Relaxed structures: Im-3m Li(110) on Pnma Pd3B(010)

10 cells of Li(110) on 3 of Pd3B(010), with [3-31] along [101]; the film is strained by −3.2% and −3.5% in the plane and +2.2% along its normal. The learned potential PET-MAD placed the film on the substrate, for up to three pairs of terminations. DFT then relaxed up to 6 Å on each side of the interface, with the rest of the substrate held and the rest of the film rigid, and the same atoms of each slab alone.

The interface (B24Li50Pd72), relaxed in r2SCAN+rVV10:
146
Lattice="4.8517 5.4737 0 -9.7034 5.4737 0 0 0 38.4" pbc="T T F"
Pd 0.832 1.691 6.632
Pd -3.272 4.426 6.634
Pd 1.579 4.426 6.634
Pd -4.02 7.165 6.632
Pd 0.831 7.165 6.632
Pd -3.272 9.899 6.634
Pd -1.63 2.488 7.861
B -4.527 3.324 7.941
B 0.325 3.324 7.941
Pd -5.657 5.225 7.865
Pd -0.805 5.225 7.865
Pd 4.047 5.225 7.865
B -7.61 6.061 7.936
B -2.758 6.061 7.936
B 2.094 6.061 7.936
Pd -6.482 7.962 7.861
Pd -1.63 7.962 7.861
B -4.527 8.797 7.941
Pd 0.865 1.747 9.306
Pd -3.294 4.485 9.307
Pd 1.558 4.485 9.307
Pd -3.987 7.22 9.306
Pd 0.864 7.22 9.306
Pd -3.294 9.958 9.307
Pd -1.563 0.953 10.336
Pd -5.717 3.689 10.336
Pd -0.866 3.689 10.336
Pd -6.415 6.427 10.336
Pd -1.563 6.427 10.336
Pd -5.717 9.163 10.336
B -0.315 2.125 11.705
Pd -3.188 2.945 11.705
Pd 1.664 2.945 11.705
B -6.963 4.862 11.705
B -2.111 4.862 11.705
B 2.741 4.862 11.705
Pd -8.941 5.682 11.705
Pd -4.09 5.682 11.705
Pd 0.762 5.682 11.705
B -5.167 7.599 11.705
B -0.315 7.599 11.705
Pd -3.188 8.418 11.705
Pd -1.579 0.985 13.065
Pd -5.698 3.722 13.065
Pd -0.847 3.722 13.065
Pd -6.431 6.458 13.065
Pd -1.579 6.458 13.065
Pd -5.698 9.195 13.065
Pd 0.847 1.752 14.149
Pd -3.272 4.489 14.149
Pd 1.579 4.489 14.149
Pd -4.005 7.226 14.149
Pd 0.847 7.226 14.149
Pd -3.272 9.963 14.149
Pd -1.664 2.529 15.509
B -4.537 3.348 15.509
B 0.315 3.348 15.509
Pd -5.614 5.266 15.509
Pd -0.762 5.266 15.509
Pd 4.09 5.266 15.509
B -7.593 6.085 15.509
B -2.741 6.085 15.509
B 2.111 6.085 15.509
Pd -6.516 8.002 15.509
Pd -1.664 8.003 15.509
B -4.537 8.822 15.509
Pd 0.835 1.754 16.862
Pd -3.271 4.491 16.868
Pd 1.587 4.491 16.864
Pd -4.021 7.23 16.861
Pd 0.84 7.23 16.864
Pd -3.271 9.963 16.864
Pd -1.591 0.99 17.948
Pd -5.698 3.72 17.924
Pd -0.84 3.721 17.922
Pd -6.444 6.465 17.942
Pd -1.593 6.463 17.913
Pd -5.696 9.197 17.948
B -2.144 4.849 19.25
B -0.287 7.585 19.246
B -0.296 2.117 19.263
Pd -3.174 2.941 19.308
Pd 1.674 2.957 19.292
B -6.963 4.866 19.287
B 2.746 4.862 19.299
Pd -8.942 5.68 19.286
Pd -4.112 5.673 19.299
Pd 0.768 5.675 19.293
B -5.161 7.606 19.278
Pd -3.188 8.422 19.292
Pd -5.687 3.716 20.63
Pd -0.807 3.729 20.627
Pd -1.601 6.458 20.605
Pd -1.56 0.981 20.681
Pd -6.467 6.492 20.669
Pd -5.671 9.208 20.689
Li -4.071 7.168 21.438
Li 0.875 1.756 21.481
Li -3.247 4.481 21.52
Li 1.654 4.469 21.485
Li 0.816 7.227 21.496
Li -3.296 9.963 21.451
Li -1.556 2.464 22.702
Li -5.769 5.182 22.687
Li -0.752 5.222 22.685
Li -1.819 7.902 22.669
Li 4.135 5.317 23.027
Li -6.305 8.084 22.957
Li 0.589 3.343 24.603
Li 1.619 6.238 24.597
Li -7.544 6.178 24.709
Li -4.201 6.265 24.733
Li -3.647 8.979 24.689
Li -5.244 3.481 24.837
Li -2.454 3.728 24.909
Li -1.358 6.319 25.064
Li -1.459 2.155 27.208
Li 1.452 2.155 27.208
Li -6.311 4.892 27.208
Li -3.4 4.892 27.208
Li -0.489 4.892 27.208
Li 2.422 4.892 27.208
Li -5.341 7.629 27.208
Li -2.43 7.629 27.208
Li 0.481 7.629 27.208
Li -4.37 10.366 27.208
Li -0.489 0.79 29.658
Li -5.341 3.527 29.658
Li -2.43 3.527 29.658
Li 0.481 3.527 29.658
Li -7.282 6.263 29.658
Li -4.371 6.263 29.658
Li -1.46 6.263 29.658
Li 1.451 6.263 29.658
Li -6.311 9 29.658
Li -3.4 9 29.658
Li -1.456 2.165 32.056
Li 1.455 2.165 32.056
Li -6.308 4.902 32.056
Li -3.397 4.902 32.056
Li -0.486 4.902 32.056
Li 2.425 4.902 32.056
Li -5.337 7.638 32.056
Li -2.426 7.638 32.056
Li 0.485 7.638 32.056
Li -4.367 10.375 32.056

The strained slab of Im-3m Li(110) alone (Li50), relaxed in r2SCAN+rVV10:
50
Lattice="4.8517 5.4737 0 -9.7034 5.4737 0 0 0 23.04" pbc="T T F"
Li -1.434 2.134 6.675
Li 1.477 2.134 6.675
Li -6.286 4.871 6.675
Li -3.375 4.871 6.675
Li -0.463 4.871 6.675
Li 2.448 4.871 6.675
Li -5.315 7.607 6.675
Li -2.404 7.607 6.675
Li 0.507 7.608 6.675
Li -4.345 10.344 6.675
Li -0.465 0.76 9.071
Li -5.317 3.497 9.071
Li -2.406 3.497 9.071
Li 0.505 3.497 9.071
Li -7.258 6.234 9.071
Li -4.347 6.234 9.071
Li -1.436 6.234 9.071
Li 1.475 6.234 9.071
Li -6.287 8.971 9.071
Li -3.376 8.971 9.071
Li -1.437 2.123 11.517
Li 1.474 2.124 11.517
Li -6.288 4.86 11.517
Li -3.377 4.86 11.517
Li -0.466 4.86 11.517
Li 2.445 4.86 11.517
Li -5.318 7.597 11.517
Li -2.407 7.597 11.517
Li 0.504 7.597 11.517
Li -4.348 10.334 11.517
Li -0.467 0.758 13.968
Li -5.318 3.495 13.968
Li -2.407 3.495 13.968
Li 0.504 3.495 13.968
Li -7.259 6.232 13.968
Li -4.348 6.232 13.968
Li -1.437 6.232 13.968
Li 1.474 6.232 13.968
Li -6.289 8.969 13.968
Li -3.378 8.969 13.968
Li -1.433 2.133 16.365
Li 1.478 2.133 16.365
Li -6.285 4.87 16.365
Li -3.374 4.87 16.365
Li -0.463 4.87 16.365
Li 2.448 4.87 16.365
Li -5.315 7.607 16.365
Li -2.404 7.607 16.365
Li 0.507 7.607 16.365
Li -4.344 10.344 16.365
